Relaxed crystal structures

LiVF6 (R-3), relaxed in r2SCAN+rVV10:
{"group": "R-3", "cell": {"a": 4.877, "c": 13.141}, "sites": [["Li", "3a", 0, 0, 0], ["V", "3b", 0, 0, 0.5], ["F", "18f", 0.0211, 0.3861, 0.245]]}

LiAgF6 (P-31c), relaxed in r2SCAN+rVV10:
{"group": "P-31c", "cell": {"a": 5.096, "c": 8.927}, "sites": [["Li", "2c", "1/3", "2/3", 0.25], ["Ag", "2d", "2/3", "1/3", 0.25], ["F", "12i", 0.3622, 0.0179, 0.1331]]}

BeNiF6 (P-1), relaxed in r2SCAN+rVV10:
{"group": "P-1", "cell": {"a": 5.835, "b": 5.844, "c": 5.811, "alpha": 94.3, "beta": 103.78, "gamma": 89.93}, "sites": [["Be", "2i", 0.2515, 0.7497, 0.0014], ["Ni", "2i", 0.2878, 0.2622, 0.1691], ["F", "2i", 0.3603, 0.2846, 0.478], ["F", "2i", 0.2125, 0.2379, 0.8576], ["F", "2i", 0.5885, 0.3261, 0.17], ["F", "2i", 0.223, 0.5621, 0.1706], ["F", "2i", 0.9884, 0.1988, 0.1734], ["F", "2i", 0.3533, 0.9629, 0.1731]]}

BeNiF6 (P-1), relaxed in r2SCAN+rVV10:
{"group": "P-1", "cell": {"a": 5.874, "b": 4.719, "c": 6.056, "alpha": 97.52, "beta": 93.13, "gamma": 85.09}, "sites": [["Be", "2i", 0.2353, 0.3063, 0.1], ["Ni", "2i", 0.7477, 0.2598, 0.2417], ["F", "2i", 0.7706, 0.1336, 0.4949], ["F", "2i", 0.6566, 0.5938, 0.3644], ["F", "2i", 0.727, 0.3937, 0.9655], ["F", "2i", 0.844, 0.8998, 0.1031], ["F", "2i", 0.0402, 0.3478, 0.2744], ["F", "2i", 0.4577, 0.1635, 0.2066]]}

ZnNiF6 (P-31c), relaxed in r2SCAN+rVV10:
{"group": "P-31c", "cell": {"a": 5.072, "c": 8.78}, "sites": [["Zn", "2c", "1/3", "2/3", 0.25], ["Ni", "2d", "2/3", "1/3", 0.25], ["F", "12i", 0.3817, 0.038, 0.1366]]}
